Relaxed point defects in HfSrCu2O4 (P2/c)

Each is one defect in a periodic cell, named by the atoms that it adds and removes. Nearby atoms may have rearranged, and its site needn't be the most stable one. Unless it was free, the lattice is the bulk crystal's, which may come from another functional.

One O vacancy (Cu16Hf8O31Sr8, charge +2), loosely relaxed in r2SCAN:
63
Lattice="4.1322 -7.2274 5.5737 4.1322 7.2274 5.5737 -3.9297 0 11.1819" pbc="T T T"
O -0.148 0.656 3.468
Cu 1.579 0.607 4.141
Cu 1.611 -2.268 4.16
O 3.325 4.84 4.546
O 3.358 -2.405 4.564
O 3.279 0.674 4.872
O -1.131 -0.729 6.271
O 4.885 -4.832 6.629
Sr 3.506 -2.764 6.927
Hf 3.63 0.819 6.921
Hf 3.66 -6.393 6.963
Cu 0.544 -0.67 7.029
Cu 0.602 2.234 6.959
Sr 3.748 4.455 6.992
O 2.315 -4.912 7.303
O 2.364 2.322 7.371
O 2.284 -0.706 7.676
O 3.993 0.588 9.085
O -2.111 0.673 9.063
O 3.979 4.877 9.389
Cu -0.215 -2.219 9.621
Sr 2.489 -4.679 9.727
Cu -0.425 0.645 9.735
Cu 5.7 0.681 9.74
Hf 2.407 -0.579 9.755
Sr 2.744 2.8 9.777
Hf 2.655 6.338 9.761
O 1.618 -2.393 9.976
O 1.38 4.826 10.109
O 7.406 0.688 10.432
Cu 5.823 -1.593 10.472
O 1.23 0.816 10.492
O 3.011 -0.647 11.748
O -3.069 -0.675 11.859
O 2.975 -4.914 12.125
O 2.922 2.372 12.205
Cu 4.72 -0.668 12.436
Sr 1.716 -2.757 12.516
Cu 4.685 2.273 12.533
Hf 1.676 -6.407 12.569
Cu -1.377 -0.609 12.595
Cu -1.421 2.248 12.636
Sr 1.58 4.485 12.559
Hf 1.645 0.887 12.652
O 0.42 -4.864 12.902
O 0.347 2.338 13.003
O 6.39 -0.715 13.212
O 0.343 -0.708 13.252
O 2.023 0.684 14.671
O 1.993 -2.361 14.926
O 2.094 4.904 14.991
Sr 0.755 -4.499 15.347
Cu 3.752 -2.291 15.304
Hf 0.693 -0.887 15.349
Hf 0.719 6.343 15.347
Cu 3.695 0.556 15.407
Sr 0.739 2.76 15.401
O 5.406 0.609 16.059
O 1.034 -0.752 17.447
O 1.016 2.294 17.823
Cu 2.752 -0.634 18.117
Cu 2.783 2.207 18.165
O 4.44 -0.696 18.856

One O vacancy (Cu16Hf8O31Sr8, charge +1, atomic moments summing to 0.5 μB), loosely relaxed in r2SCAN:
63
Lattice="4.1322 -7.2274 5.5737 4.1322 7.2274 5.5737 -3.9297 0 11.1819" pbc="T T T"
O -0.137 0.662 3.471
Cu 1.582 -2.273 4.196
Cu 1.574 0.608 4.161
O 3.266 4.88 4.521
O 3.34 -2.381 4.598
O 3.268 0.68 4.886
O -1.081 -0.697 6.274
Hf 3.649 -6.395 6.956
Sr 3.612 -2.752 6.975
Cu 0.611 -0.668 7.026
Hf 3.645 0.851 6.951
Cu 0.586 2.266 6.957
Sr 3.653 4.481 6.954
O 2.349 -4.881 7.33
O 2.349 2.343 7.339
O 2.337 -0.71 7.717
O -2.099 0.669 9.074
O 3.99 0.716 9.078
O 3.952 4.862 9.382
Cu -0.258 -2.245 9.662
Cu -0.398 0.602 9.749
Sr 2.6 -4.61 9.756
Hf 2.582 -0.666 9.812
Cu 5.682 0.595 9.8
Sr 2.651 2.789 9.762
Hf 2.655 6.355 9.758
O 1.568 -2.386 10.008
Cu 5.546 -1.927 10.024
O 1.357 4.869 10.139
O 7.409 0.679 10.449
O 1.291 0.72 10.478
O -3.074 -0.694 11.862
O 2.994 -0.667 11.856
O 2.955 -4.884 12.166
O 2.954 2.356 12.185
Cu 4.778 -0.725 12.361
Sr 1.67 -2.748 12.53
Cu 4.72 2.282 12.531
Hf 1.683 -6.402 12.577
Cu -1.385 -0.614 12.597
Hf 1.679 0.869 12.641
Cu -1.383 2.251 12.594
Sr 1.675 4.497 12.571
O 0.401 -4.88 12.92
O 0.385 2.36 12.954
O 6.42 -0.707 13.224
O 0.328 -0.687 13.273
O 2.027 0.699 14.682
O 1.967 -2.361 14.947
O 2.052 4.887 15.014
Cu 3.725 -2.269 15.34
Sr 0.717 -4.506 15.352
Hf 0.682 -0.867 15.361
Cu 3.711 0.613 15.422
Sr 0.665 2.761 15.373
Hf 0.679 6.344 15.351
O 5.439 0.657 16.056
O 1.045 -0.71 17.448
O 0.987 -4.861 17.795
O 1.003 2.341 17.785
Cu 2.756 -0.622 18.129
Cu 2.77 2.226 18.136
O 4.456 -0.703 18.841

One Sr vacancy (Cu16Hf8O32Sr7, charge -2), loosely relaxed in r2SCAN:
63
Lattice="4.1322 -7.2274 5.5737 4.1322 7.2274 5.5737 -3.9297 0 11.1819" pbc="T T T"
O -0.133 0.632 3.499
Cu 1.525 -2.266 4.132
Cu 1.572 0.608 4.189
O 3.27 0.707 4.88
O -1.142 -0.666 6.286
O 4.928 2.357 6.654
Cu 0.591 2.285 6.902
Hf 3.642 -6.439 6.973
Cu 0.538 -0.557 7.019
Hf 3.641 0.778 6.976
Sr 3.637 4.462 6.968
O 2.285 -5.073 7.298
O 2.355 2.36 7.293
O 2.216 -0.557 7.733
O -2.086 0.72 9.079
O 4.019 0.702 9.067
O 3.882 4.839 9.425
Sr 2.794 -4.384 9.559
O 3.996 -2.293 9.575
Hf 2.673 -0.864 9.726
Sr 2.608 2.716 9.722
Cu -0.362 -2.262 9.76
Cu 5.76 -2.271 9.799
Cu -0.394 0.625 9.786
Cu 5.718 0.607 9.755
Hf 2.626 6.387 9.772
O 1.389 -2.376 10.138
O 1.344 4.864 10.161
O 7.422 0.635 10.447
O 1.301 0.691 10.49
O -3.062 -0.782 11.855
O 3.008 -0.656 11.868
O 2.958 -4.829 12.09
O 2.927 2.4 12.14
Cu 4.673 2.191 12.518
Hf 1.678 -6.31 12.562
Sr 1.673 -2.732 12.562
Cu -1.364 -0.642 12.565
Cu 4.709 -0.643 12.574
Hf 1.676 0.853 12.563
Cu -1.327 2.193 12.622
Sr 1.668 4.51 12.562
O 0.396 -4.829 13.035
O 0.422 2.398 12.99
O 6.412 -0.779 13.27
O 0.342 -0.652 13.257
O 2.055 0.688 14.636
O 1.968 -2.375 14.983
O 2.014 4.865 14.959
Cu 3.752 0.624 15.334
Cu 3.722 -2.261 15.352
Hf 0.68 -0.865 15.395
Sr 0.76 2.72 15.403
Hf 0.729 6.386 15.351
O -0.641 -2.294 15.55
Sr 0.569 -4.382 15.567
O -0.528 4.84 15.692
O 5.442 0.721 16.045
O 1.137 -0.555 17.388
O 1.064 -5.067 17.834
Cu 2.814 -0.552 18.104
Cu 2.761 2.283 18.232
O 4.493 -0.661 18.838

One Cu vacancy (Cu15Hf8O32Sr8, charge -1), loosely relaxed in r2SCAN:
63
Lattice="4.1322 -7.2274 5.5737 4.1322 7.2274 5.5737 -3.9297 0 11.1819" pbc="T T T"
O -0.14 0.683 3.476
Cu 1.573 -2.269 4.145
Cu 1.567 0.661 4.154
O 3.33 -2.375 4.519
O 3.34 4.869 4.54
O 3.262 0.749 4.844
O -1.099 -0.688 6.254
Hf 3.65 -6.387 6.958
Sr 3.66 -2.715 6.967
Cu 0.59 -0.614 6.979
Hf 3.679 0.808 6.951
Cu 0.593 2.277 6.983
Sr 3.643 4.491 6.952
O 2.359 -4.869 7.344
O 2.361 2.35 7.335
O 2.279 -0.685 7.701
O -2.073 0.745 9.114
O 4.007 0.672 9.066
O 3.94 -2.374 9.409
O 3.938 4.865 9.375
Sr 2.66 -4.504 9.783
Cu -0.387 -2.272 9.802
Cu 5.699 -2.297 9.804
Hf 2.661 -0.851 9.771
Cu 5.678 0.617 9.828
Cu -0.378 0.662 9.804
Sr 2.666 2.724 9.755
Hf 2.653 6.376 9.757
O 1.379 -2.364 10.149
O 1.376 4.852 10.116
O 1.328 0.686 10.482
O 7.405 0.683 10.454
O -3.073 -0.674 11.871
O 3.018 -0.69 11.862
O 2.958 -4.878 12.201
O 2.961 2.357 12.192
Hf 1.639 -6.417 12.581
Sr 1.666 -2.738 12.572
Cu -1.374 -0.607 12.57
Cu 4.723 -0.611 12.552
Hf 1.669 0.842 12.574
Cu -1.374 2.228 12.573
Cu 4.725 2.24 12.558
Sr 1.65 4.509 12.555
O 0.386 -4.872 12.934
O 0.392 2.363 12.933
O 6.428 -0.687 13.24
O 0.327 -0.671 13.266
O 2.045 0.679 14.652
O 1.977 -2.361 14.984
O 1.985 4.854 15.005
Cu 3.751 -2.298 15.289
Cu 3.773 0.619 15.276
Hf 0.69 6.385 15.288
Sr 0.689 -4.487 15.36
Hf 0.696 -0.845 15.422
Sr 0.706 2.742 15.352
O 5.444 0.675 16.039
O 0.952 -0.695 17.422
O 0.994 -4.864 17.782
O 1 2.354 17.778
Cu 2.759 2.323 18.145
O 4.565 -0.694 18.861

One Hf vacancy (Cu16Hf7O32Sr8, charge -4), relaxed in r2SCAN:
63
Lattice="4.1322 -7.2274 5.5737 4.1322 7.2274 5.5737 -3.9297 0 11.1819" pbc="T T T"
O -0.126 0.545 3.955
Cu 1.553 -2.321 4.184
O 3.326 -2.309 4.493
Cu 1.58 0.602 4.454
O 3.349 0.723 4.891
O -1.167 -0.758 6.391
O 4.922 2.435 6.671
Cu 0.595 2.27 6.919
Sr 3.586 -2.629 6.957
Cu 0.548 -0.617 7.031
Hf 3.64 0.913 6.972
Sr 3.619 4.722 6.956
O 2.357 2.436 7.285
O 2.099 -4.278 7.484
O 2.258 -0.577 7.703
O -2.07 0.664 9.045
O 3.957 0.713 9.049
O 3.966 -2.3 9.416
O 3.924 4.78 9.411
Cu 5.732 0.612 9.48
Sr 2.824 -4.602 9.631
Cu -0.357 -2.333 9.711
Cu 5.745 -2.321 9.696
Sr 2.624 2.736 9.723
Hf 2.63 -0.867 9.77
Cu -0.389 0.577 9.75
Hf 2.647 6.354 9.775
O 1.391 -2.379 10.169
O 1.342 4.756 10.231
O 1.292 0.677 10.476
O -2.851 -0.936 11.653
O 2.981 -0.712 11.844
O 2.9 2.305 12.099
O 2.956 -4.877 12.173
Cu -1.263 -0.789 12.443
Hf 1.674 -6.414 12.56
Sr 1.666 -2.803 12.558
Hf 1.661 0.827 12.56
Cu -1.289 2.617 12.574
Cu 4.6 2.606 12.591
Sr 1.637 4.427 12.553
Cu 4.595 -0.764 12.698
O 0.395 -4.876 12.961
O 0.413 2.29 13.047
O 0.359 -0.718 13.282
O 6.194 -0.915 13.468
O 2.067 0.667 14.641
O 1.979 -2.38 14.945
O 2.03 4.767 14.863
Hf 0.711 6.352 15.343
Cu 3.733 -2.333 15.374
Hf 0.737 -0.871 15.355
Cu 3.755 0.59 15.352
Sr 0.785 2.738 15.414
Sr 0.591 -4.601 15.505
O -0.56 4.771 15.676
O 5.431 0.671 16.074
O 1.076 -0.6 17.43
O 1.217 -4.233 17.685
Cu 2.779 -0.613 18.12
Cu 2.752 2.275 18.236
O 4.503 -0.741 18.733
O 3.505 0.563 21.179

One Hf vacancy (Cu16Hf7O32Sr8, charge -3, atomic moments summing to 1 μB), loosely relaxed in r2SCAN:
63
Lattice="4.1322 -7.2274 5.5737 4.1322 7.2274 5.5737 -3.9297 0 11.1819" pbc="T T T"
O -0.12 0.554 3.946
Cu 1.545 -2.306 4.184
Cu 1.586 0.604 4.448
O 3.318 -2.305 4.503
O 3.356 0.734 4.884
O -1.165 -0.754 6.39
O 4.924 2.44 6.672
Cu 0.589 2.274 6.924
Sr 3.585 -2.604 6.955
Cu 0.551 -0.602 7.028
Hf 3.638 0.929 6.969
Sr 3.612 4.725 6.955
O 2.351 2.439 7.285
O 2.121 -4.336 7.448
O 2.262 -0.584 7.699
O -2.071 0.678 9.048
O 3.951 0.724 9.051
O 3.978 -2.293 9.402
O 3.917 4.777 9.419
Cu 5.725 0.611 9.485
Sr 2.858 -4.596 9.668
Cu -0.342 -2.31 9.711
Cu 5.758 -2.304 9.694
Cu -0.384 0.576 9.739
Sr 2.594 2.745 9.712
Hf 2.642 -0.857 9.767
Hf 2.651 6.36 9.774
O 1.409 -2.388 10.148
O 1.33 4.768 10.231
O 1.291 0.68 10.482
O -2.853 -0.929 11.654
O 2.98 -0.704 11.848
O 2.923 2.312 12.127
O 2.953 -4.872 12.169
Cu -1.266 -0.791 12.442
Hf 1.674 -6.411 12.559
Sr 1.664 -2.804 12.556
Hf 1.659 0.809 12.559
Cu -1.342 2.504 12.623
Cu 4.643 2.501 12.568
Sr 1.624 4.455 12.551
Cu 4.595 -0.768 12.7
O 0.395 -4.873 12.963
O 0.386 2.295 13.027
O 0.357 -0.708 13.278
O 6.193 -0.902 13.468
O 2.074 0.665 14.633
O 2.049 4.786 14.856
O 1.965 -2.39 14.963
Hf 0.711 6.36 15.344
Cu 3.725 -2.325 15.366
Hf 0.731 -0.863 15.358
Cu 3.758 0.581 15.36
Sr 0.827 2.746 15.427
Sr 0.557 -4.598 15.471
O -0.546 4.766 15.661
O 5.437 0.684 16.07
O 1.069 -0.609 17.433
O 1.191 -4.293 17.729
Cu 2.769 -0.603 18.132
Cu 2.753 2.277 18.235
O 4.497 -0.732 18.734
O 3.498 0.568 21.187

One interstitial O atom (Cu16Hf8O33Sr8, charge -2), loosely relaxed in r2SCAN:
65
Lattice="4.1322 -7.2274 5.5737 4.1322 7.2274 5.5737 -3.9297 0 11.1819" pbc="T T T"
O -0.036 0.676 3.448
Cu 1.716 -2.329 4.003
Cu 1.703 0.705 4.079
O 3.352 0.721 4.912
O -1.123 -0.69 6.339
O 4.819 -4.802 6.736
Sr 3.338 -2.766 6.814
O 4.934 2.379 6.82
Hf 3.567 -6.367 6.929
Hf 3.622 0.827 6.988
Cu 0.525 2.273 7.028
Sr 3.501 4.464 6.963
Cu 0.539 -0.611 7.151
O 2.177 -4.967 7.343
O 2.299 2.319 7.356
O 2.314 -0.676 7.672
O -1.984 0.627 9.025
O 4.081 0.645 9.061
O 4.105 -2.488 9.155
O 4.047 4.828 9.376
Cu 5.875 -2.419 9.535
Cu -0.227 -2.252 9.519
Cu -0.224 0.566 9.627
Cu 5.833 0.681 9.637
Sr 2.817 -4.53 9.749
Hf 2.891 -0.959 9.813
Sr 2.449 2.666 9.808
Hf 2.833 6.372 9.833
O 1.513 -2.479 9.993
O 1.468 4.949 10.036
O 1.453 0.38 10.41
O 7.516 0.759 10.406
O 0.167 2.424 11.093
O 3.203 -0.996 11.788
O -3.132 -0.711 11.873
O 2.901 -4.802 12.204
O 2.737 2.378 12.274
Hf 1.136 1.178 12.388
Sr 1.481 -2.654 12.483
Sr 1.154 4.431 12.451
Hf 1.653 -6.356 12.563
Cu 4.766 -0.761 12.652
Cu -1.498 -0.601 12.683
Cu 4.499 2.188 12.693
O 0.412 -4.858 13.142
Cu -1.578 2.394 13.107
O 0.241 -0.57 13.248
O 6.481 -0.676 13.314
O 0.162 2.435 13.647
O 2.098 0.658 14.651
O 2.09 -2.248 14.849
O 2.107 4.969 14.833
Cu 3.871 -2.131 15.109
Cu 3.852 0.597 15.205
Hf 0.765 -0.774 15.315
Hf 0.758 6.379 15.34
Sr 1.343 -4.465 15.536
O -0.446 -2.42 15.577
Sr 1.318 2.776 15.607
O -0.454 4.819 15.702
O 5.508 0.7 16.045
O 1.02 -0.728 17.44
Cu 2.657 -0.588 18.251
Cu 2.75 2.271 18.501
O 4.389 -0.61 18.865

One interstitial O atom (Cu16Hf8O33Sr8, charge -1, atomic moments summing to 1 μB), loosely relaxed in r2SCAN:
65
Lattice="4.1322 -7.2274 5.5737 4.1322 7.2274 5.5737 -3.9297 0 11.1819" pbc="T T T"
O -0.069 0.672 3.452
Cu 1.746 -2.254 3.957
Cu 1.69 0.667 4.053
O 3.353 0.733 4.874
O -1.124 -0.672 6.282
O 4.831 -4.791 6.792
O 4.89 2.405 6.801
Sr 3.377 -2.744 6.861
Sr 3.417 4.503 6.914
Hf 3.573 -6.352 6.957
Hf 3.612 0.835 6.96
Cu 0.526 -0.587 7.124
Cu 0.518 2.243 7.112
O 2.191 -4.93 7.378
O 2.3 2.314 7.409
O 2.288 -0.662 7.695
O -1.989 0.6 8.969
O 4.16 0.618 9.01
O 4.092 -2.384 9.251
O 4.077 4.949 9.293
Cu 5.873 -2.334 9.557
Cu -0.217 -2.222 9.633
Cu -0.209 0.63 9.573
Cu 5.905 0.659 9.599
Sr 2.857 -4.486 9.777
Hf 2.831 -0.862 9.802
Sr 2.983 2.729 9.795
Hf 2.737 6.383 9.77
O 1.523 -2.403 10.077
O 1.521 4.805 10.076
O 1.539 0.705 10.238
O 7.554 0.788 10.418
O -0.565 1.43 11.35
O -3.164 -0.71 11.906
O 2.937 -0.68 11.863
O 2.903 -4.827 12.22
O 2.767 2.369 12.191
Hf 1.255 0.99 12.372
Hf 1.607 -6.355 12.541
Sr 1.518 -2.699 12.547
Sr 1.533 4.508 12.547
Cu -1.513 -0.672 12.741
Cu 4.584 -0.588 12.687
Cu 4.52 2.221 12.691
Cu -1.439 2.351 12.894
O 0.375 -4.867 13.12
O 0.255 -0.663 13.289
O 6.353 -0.639 13.279
O 0.333 2.537 13.379
O 2.064 0.657 14.567
O 2.13 -2.284 14.925
O 2.133 4.967 14.952
Cu 3.913 -2.217 15.19
Cu 3.815 0.606 15.152
Hf 0.785 -0.816 15.339
Hf 0.767 6.394 15.368
Sr 1.272 -4.522 15.541
O -0.436 -2.429 15.617
Sr 1.177 2.748 15.553
O -0.449 4.821 15.668
O 5.467 0.704 16.01
O 1.031 -0.717 17.451
Cu 2.683 -0.644 18.263
Cu 2.712 2.285 18.46
O 4.421 -0.659 18.864

One interstitial Sr atom (Cu16Hf8O32Sr9, charge +2), loosely relaxed in r2SCAN:
65
Lattice="4.1322 -7.2274 5.5737 4.1322 7.2274 5.5737 -3.9297 0 11.1819" pbc="T T T"
O -0.088 0.635 3.489
Cu 1.539 -2.276 4.126
Cu 1.63 0.575 4.15
O 3.315 4.841 4.476
O 3.315 0.646 4.909
O -1.047 -0.569 6.228
Sr 3.327 -2.729 6.916
Cu 0.631 -0.461 6.95
Sr 3.599 4.482 6.945
Hf 3.733 -6.393 6.998
Hf 3.672 0.854 6.999
Cu 0.586 2.283 7.019
O 2.359 2.34 7.342
O 2.389 -4.943 7.365
O 2.282 -0.628 7.712
O -2.14 0.665 9.047
O 4.015 0.705 9.091
O 3.938 -2.351 9.297
O 3.876 4.837 9.423
Cu 5.702 -2.272 9.63
Cu 5.73 0.619 9.741
Sr 2.758 -4.505 9.796
Hf 2.675 -0.858 9.787
Cu -0.442 0.591 9.772
Sr 2.544 2.725 9.767
Hf 2.606 6.377 9.759
Cu -0.366 -2.28 9.942
O 1.414 -2.386 10.191
O 1.289 4.903 10.377
O 1.263 0.646 10.472
O 7.418 0.65 10.481
O -3.06 -0.731 11.866
O 3.022 -0.683 11.876
O 2.952 -4.874 12.233
O 3.02 2.241 12.161
Hf 1.652 -6.376 12.535
Hf 1.623 0.842 12.531
Sr 1.703 -2.749 12.609
Cu -1.366 -0.72 12.583
Cu 4.772 2.137 12.563
Cu 4.689 -0.647 12.654
Cu -1.383 1.841 12.674
Sr 2.406 4.51 12.717
O 0.385 2.469 12.827
O 0.37 -4.863 12.905
O 0.334 -0.712 13.291
O 6.425 -0.688 13.256
O 2.016 0.7 14.621
Cu 3.962 -1.905 14.798
O 2.119 -2.347 15.125
O 2.014 4.849 15.083
Cu 3.752 0.671 15.239
Sr 0.564 -4.53 15.317
Sr 0.667 2.734 15.326
Hf 0.684 6.345 15.336
Hf 0.718 -0.847 15.384
O -0.601 -2.345 15.655
O 5.418 0.71 16.02
Sr 3.219 -2.68 17.426
O 1.124 -0.763 17.504
O 1.05 -4.811 17.766
O 0.994 2.381 17.758
Cu 2.745 2.323 18.133
Cu 2.634 -0.16 18.563
O 4.463 -0.805 18.783

One interstitial Sr atom (Cu16Hf8O32Sr9, charge +1, atomic moments summing to 0.7 μB), loosely relaxed in r2SCAN:
65
Lattice="4.1322 -7.2274 5.5737 4.1322 7.2274 5.5737 -3.9297 0 11.1819" pbc="T T T"
O -0.116 0.639 3.513
Cu 1.478 -2.258 4.163
Cu 1.593 0.592 4.198
O 3.276 -2.318 4.485
O 3.315 4.839 4.477
O 3.304 0.648 4.909
O -1.067 -0.564 6.198
Sr 3.373 -2.728 6.922
Cu 0.632 -0.461 6.885
Hf 3.746 -6.402 7.02
Hf 3.669 0.857 6.996
Cu 0.603 2.305 7.006
Sr 3.632 4.492 6.957
O 2.377 2.362 7.33
O 2.399 -4.927 7.353
O 2.27 -0.629 7.689
O -2.161 0.683 9.044
O 4.003 0.709 9.087
O 3.93 -2.347 9.304
O 3.815 4.837 9.436
Cu 5.698 -2.27 9.636
Hf 2.471 6.337 9.716
Sr 2.739 -4.509 9.789
Hf 2.651 -0.85 9.778
Cu -0.475 0.619 9.777
Cu 5.714 0.608 9.761
Sr 2.486 2.737 9.764
Cu -0.372 -2.282 9.996
O 1.412 -2.389 10.223
O 7.413 0.646 10.484
O 1.23 0.655 10.46
O 1.259 4.856 10.556
O -3.029 -0.712 11.85
O 3.027 -0.632 11.809
O 2.97 -4.895 12.213
O 3.025 2.236 12.153
Hf 1.647 -6.372 12.526
Hf 1.638 0.822 12.531
Cu 4.783 2.124 12.541
Cu -1.334 -0.718 12.564
Sr 1.855 -2.732 12.655
Cu 4.679 -0.688 12.731
Cu -1.376 1.861 12.655
Sr 2.487 4.516 12.736
O 0.394 2.444 12.828
O 0.391 -4.825 12.892
O 6.514 -0.67 13.183
O 0.362 -0.757 13.285
O 2.004 0.688 14.62
Cu 4.035 -1.952 14.705
O 2.012 4.853 15.094
O 2.091 -2.388 15.224
Cu 3.784 0.589 15.155
Sr 0.529 -4.511 15.313
Sr 0.668 2.723 15.308
Hf 0.678 6.354 15.333
Hf 0.727 -0.867 15.387
O 5.416 0.73 16.024
Sr 3.273 -2.666 17.398
O 1.105 -0.744 17.511
O 1.009 2.371 17.74
O 1.058 -4.803 17.759
Cu 2.763 2.328 18.115
Cu 2.606 -0.176 18.592
O 4.446 -0.775 18.798

One interstitial Cu atom (Cu17Hf8O32Sr8, charge +1), loosely relaxed in r2SCAN:
65
Lattice="4.1322 -7.2274 5.5737 4.1322 7.2274 5.5737 -3.9297 0 11.1819" pbc="T T T"
O -0.071 0.694 3.479
Cu 1.576 -2.245 4.071
Cu 1.618 0.603 4.188
O 3.324 -2.352 4.484
O 3.315 0.677 4.91
O -1.131 -0.696 6.274
Sr 3.259 -2.714 6.921
Sr 3.534 4.5 6.915
Hf 3.682 -6.367 6.985
Cu 0.533 -0.563 7.038
Hf 3.65 0.856 7.015
Cu 0.596 2.255 7.032
O 2.331 -4.93 7.381
O 2.362 2.346 7.378
O 2.236 -0.611 7.723
O -2.098 0.709 9.074
O 4.034 0.681 9.074
O 3.955 -2.334 9.29
O 3.948 4.877 9.325
Cu 5.738 -2.257 9.596
Sr 2.752 -4.481 9.797
Cu -0.339 -2.274 9.767
Hf 2.677 -0.851 9.783
Cu -0.385 0.621 9.764
Cu 5.726 0.586 9.78
Sr 2.728 2.737 9.797
Hf 2.689 6.396 9.755
O 1.42 4.867 10.091
O 1.422 -2.38 10.164
O 1.315 0.686 10.492
O 7.419 0.659 10.492
O -3.049 -0.679 11.887
O 3.035 -0.695 11.87
O 2.973 -4.862 12.216
O 2.933 2.372 12.24
Sr 1.6 4.497 12.545
Hf 1.685 -6.373 12.551
Sr 1.697 -2.75 12.588
Cu -1.358 -0.662 12.602
Cu 4.735 -0.594 12.571
Hf 1.679 0.837 12.561
Cu 4.689 2.216 12.629
Cu -1.4 2.322 12.588
O 0.379 -4.865 12.858
O 0.356 2.314 12.972
O 6.451 -0.638 13.242
O 0.348 -0.716 13.288
O 2.056 0.642 14.659
O 2.027 4.878 14.965
O 1.992 -2.41 15.12
Sr 0.504 -4.542 15.27
Cu 3.796 -2.277 15.33
Cu 3.781 0.636 15.302
Hf 0.66 -0.821 15.357
Sr 0.776 2.748 15.376
Hf 0.743 6.372 15.368
O -0.569 4.868 15.657
O 5.471 0.697 16.027
Cu 2.288 -2.808 17.156
O 1.035 -0.784 17.488
O 0.976 -4.724 17.737
O 0.978 2.369 17.792
Cu 2.744 2.272 18.102
Cu 2.721 -0.679 18.249
O 4.451 -0.653 18.863

One interstitial Hf atom (Cu16Hf9O32Sr8, charge +4), loosely relaxed in r2SCAN:
65
Lattice="4.1322 -7.2274 5.5737 4.1322 7.2274 5.5737 -3.9297 0 11.1819" pbc="T T T"
O 0.002 0.586 3.398
Cu 1.704 0.512 4.072
Cu 1.731 -2.199 4.308
O 3.361 0.651 4.865
O 3.279 -2.392 5.355
O -1.101 -0.754 6.283
O 4.901 -4.665 6.612
Hf 4.777 -2.613 6.644
Hf 3.611 -6.43 6.955
Hf 3.6 0.948 6.964
Cu 0.632 2.437 7.04
Sr 3.791 4.53 6.956
Sr 1.288 -2.763 7.119
Cu 0.447 -0.052 7.059
O 2.304 -4.975 7.414
O 2.404 2.498 7.364
O 2.166 -0.464 7.685
O 4.145 -2.309 8.569
O 4.085 0.695 9.007
O -2.022 0.768 9.058
Cu 5.876 -2.199 9.318
O 4.094 4.875 9.461
Hf 2.773 -0.794 9.64
Sr 3.167 -4.507 9.708
Cu -0.249 -2.26 9.683
Cu 5.776 0.577 9.711
Cu -0.287 0.662 9.677
O 1.586 -2.462 9.776
Sr 2.705 2.77 9.786
Hf 2.694 6.351 9.754
O 1.348 4.889 10.076
O 1.417 0.601 10.433
O 7.453 0.643 10.463
O 3.092 -0.841 11.74
O -2.942 -0.596 11.872
O 3.022 -4.797 12.171
Sr 1.57 -2.813 12.294
O 2.997 2.317 12.256
Hf 1.756 -6.356 12.501
Cu 4.782 -0.794 12.481
Hf 1.771 0.766 12.519
Sr 1.462 4.472 12.526
Cu -1.384 2.254 12.587
Cu -1.298 -0.678 12.694
Cu 4.676 1.7 12.726
O 0.402 -4.891 12.84
O 0.388 2.157 12.904
O 6.48 -0.732 13.205
O 0.421 -0.866 13.369
O 2.14 0.579 14.671
O 2.113 4.883 14.95
Sr 0.511 -4.579 15.237
Cu 3.905 0.631 15.256
Sr 0.816 2.772 15.316
Hf 0.779 -0.728 15.373
Hf 0.858 6.403 15.365
Cu 3.652 -2.317 15.637
O -0.514 4.912 15.638
O 1.818 -2.462 15.776
O 5.606 0.748 15.971
O 1.151 -0.575 17.549
O 1.018 2.369 17.721
Cu 2.773 2.266 18.077
Cu 2.843 -0.516 18.281
O 4.56 -0.627 18.863

One interstitial Hf atom (Cu16Hf9O32Sr8, charge +3, atomic moments summing to 0.7 μB), loosely relaxed in r2SCAN:
65
Lattice="4.1322 -7.2274 5.5737 4.1322 7.2274 5.5737 -3.9297 0 11.1819" pbc="T T T"
O -0.021 0.594 3.402
Cu 1.703 0.536 4.028
Cu 1.805 -2.113 4.081
O 3.339 0.692 4.863
O 3.335 -2.342 5.222
O -1.11 -0.741 6.3
O 4.845 -4.668 6.633
Hf 4.875 -2.609 6.709
Sr 1.418 -2.74 6.912
Hf 3.591 -6.427 6.952
Hf 3.613 0.944 6.957
Cu 0.623 2.413 7.044
Sr 3.746 4.521 6.962
Cu 0.409 -0.087 7.171
O 2.254 -4.993 7.413
O 2.391 2.478 7.385
O 2.172 -0.466 7.685
O 4.194 -2.304 8.597
O 4.088 0.688 9.009
O -2.01 0.784 9.071
Cu 5.967 -2.216 9.3
O 4.1 4.874 9.488
Cu -0.202 -2.284 9.602
Hf 2.779 -0.805 9.645
Sr 3.139 -4.49 9.688
Cu 5.784 0.559 9.703
Cu -0.278 0.674 9.673
O 1.617 -2.475 9.777
Sr 2.712 2.758 9.806
Hf 2.695 6.345 9.777
O 1.363 4.872 10.076
O 1.418 0.592 10.434
O 7.456 0.635 10.465
O 3.088 -0.833 11.741
O -2.969 -0.615 11.903
O 3.017 -4.805 12.152
Sr 1.591 -2.804 12.32
O 2.936 2.339 12.272
Hf 1.737 -6.352 12.514
Cu 4.768 -0.759 12.492
Sr 1.368 4.466 12.53
Hf 1.739 0.756 12.551
Cu -1.42 2.307 12.644
Cu -1.358 -0.72 12.796
Cu 4.605 1.765 12.794
O 0.407 -4.868 12.859
O 0.357 2.13 12.945
O 6.465 -0.728 13.226
O 0.414 -0.861 13.333
O 2.122 0.536 14.669
O 2.15 4.896 14.927
Sr 0.521 -4.57 15.267
Cu 3.883 0.608 15.264
Sr 0.904 2.743 15.335
Hf 0.689 -0.789 15.376
Hf 0.88 6.401 15.377
Cu 3.664 -2.334 15.581
O 1.834 -2.465 15.664
O -0.44 4.886 15.68
O 5.585 0.739 15.983
O 1.133 -0.559 17.522
O 1.016 2.39 17.752
Cu 2.773 2.292 18.117
Cu 2.845 -0.577 18.268
O 4.565 -0.601 18.895
